Relaxed surfaces of MgSbNi (F-43m)

Miller indices refer to the conventional cell with roughly a = 6.0 Å. A slab's termination, or an adsorbate's site, needn't be the most stable one. Unless it was free, the lattice is the bulk crystal's, which may come from another functional.

A (111) slab (4 Mg, 4 Ni and 4 Sb atoms), relaxed in r2SCAN+rVV10 with the first 6 atoms held:
12
Lattice="4.2517 0 0 -2.1259 3.6821 0 0 0 26.4703" pbc="T T F"
Sb 2.126 1.227 10.632
Ni 0 0 11.499
Mg 0 2.455 12.367
Sb 0 0 14.103
Ni 0 2.455 14.971
Mg 2.126 1.227 15.839
Sb 0 2.455 7.313
Ni 2.126 1.227 7.998
Mg 0 0 8.905
Sb 0 2.455 17.67
Ni 2.126 1.227 18.33
Mg 0 0 19.196

A (110) slab (7 Mg, 7 Ni and 7 Sb atoms), relaxed in r2SCAN+rVV10:
21
Lattice="4.2517 0 0 0 6.0129 0 0 0 27.0752" pbc="T T F"
Sb 0 2.951 7.142
Mg 0 5.994 7.144
Ni 2.126 1.611 7.309
Sb 2.126 0.001 9.264
Mg 2.126 3.036 9.337
Ni 0 4.499 9.26
Ni 2.126 1.493 11.414
Sb 0 2.987 11.429
Mg 0 6 11.401
Mg 2.126 2.999 13.538
Ni 0 4.5 13.538
Sb 2.126 6.009 13.538
Sb 0 2.987 15.647
Ni 2.126 1.493 15.661
Mg 0 6 15.674
Mg 2.126 3.036 17.738
Sb 2.126 0.001 17.811
Ni 0 4.499 17.815
Ni 2.126 1.611 19.766
Sb 0 2.951 19.934
Mg 0 5.994 19.932

A (331) slab (10 Mg, 10 Ni and 10 Sb atoms), relaxed in r2SCAN+rVV10 with the first 12 atoms held:
30
Lattice="4.2517 0 0 2.1259 9.2664 0 0 0 27.4247" pbc="T T F"
Sb 4.252 3.902 11.298
Ni 2.126 2.439 11.643
Mg 4.252 0.975 11.988
Sb 2.126 7.316 12.678
Ni 4.252 5.852 13.023
Mg 2.126 4.389 13.367
Sb 2.126 1.463 14.057
Ni 0 0 14.402
Mg 4.252 7.803 14.747
Sb 4.252 4.877 15.437
Ni 2.126 3.414 15.782
Mg 4.252 1.951 16.126
Sb 4.252 2.825 7.25
Ni 2.126 1.596 7.664
Mg 2.126 9.226 7.866
Sb 2.126 6.335 8.531
Ni 4.252 4.889 8.779
Mg 2.126 3.492 9.279
Sb 2.126 0.477 9.925
Ni 2.126 8.265 10.265
Mg 4.252 6.793 10.572
Sb 2.126 8.296 16.852
Ni 4.252 6.838 17.175
Mg 2.126 5.397 17.458
Sb 2.126 2.407 18.289
Ni 4.252 1.021 18.439
Mg 4.252 8.753 18.945
Sb 4.252 5.877 19.623
Ni 2.126 4.501 19.753
Mg 4.252 3.039 20.137

A (100) slab (10 Mg, 10 Ni and 10 Sb atoms), relaxed in r2SCAN+rVV10:
30
Lattice="6.0129 0 0 0 6.0129 0 0 0 29.3521" pbc="T T F"
Ni 1.503 4.51 7.454
Mg 5.93 0.083 8.668
Mg 3.09 2.923 8.668
Sb 0.022 3.029 8.659
Sb 2.984 5.99 8.659
Ni 1.503 1.503 10.147
Ni 4.51 4.51 10.148
Mg 0.004 3.01 11.646
Mg 3.002 6.009 11.646
Sb 6.012 0.002 11.67
Sb 3.007 3.004 11.67
Ni 4.51 1.503 13.159
Ni 1.503 4.51 13.161
Sb 3.005 0 14.676
Mg 6.012 0 14.676
Sb 0.001 3.006 14.676
Mg 3.008 3.006 14.676
Ni 1.503 1.503 16.191
Ni 4.51 4.51 16.193
Mg 3.002 0.004 17.706
Mg 0.004 3.003 17.706
Sb 3.007 3.008 17.682
Sb 6.012 6.011 17.682
Ni 4.51 1.503 19.204
Ni 1.503 4.51 19.205
Sb 2.984 0.023 20.693
Sb 0.022 2.984 20.693
Mg 3.09 3.09 20.684
Mg 5.93 5.929 20.684
Ni 1.503 1.503 21.898
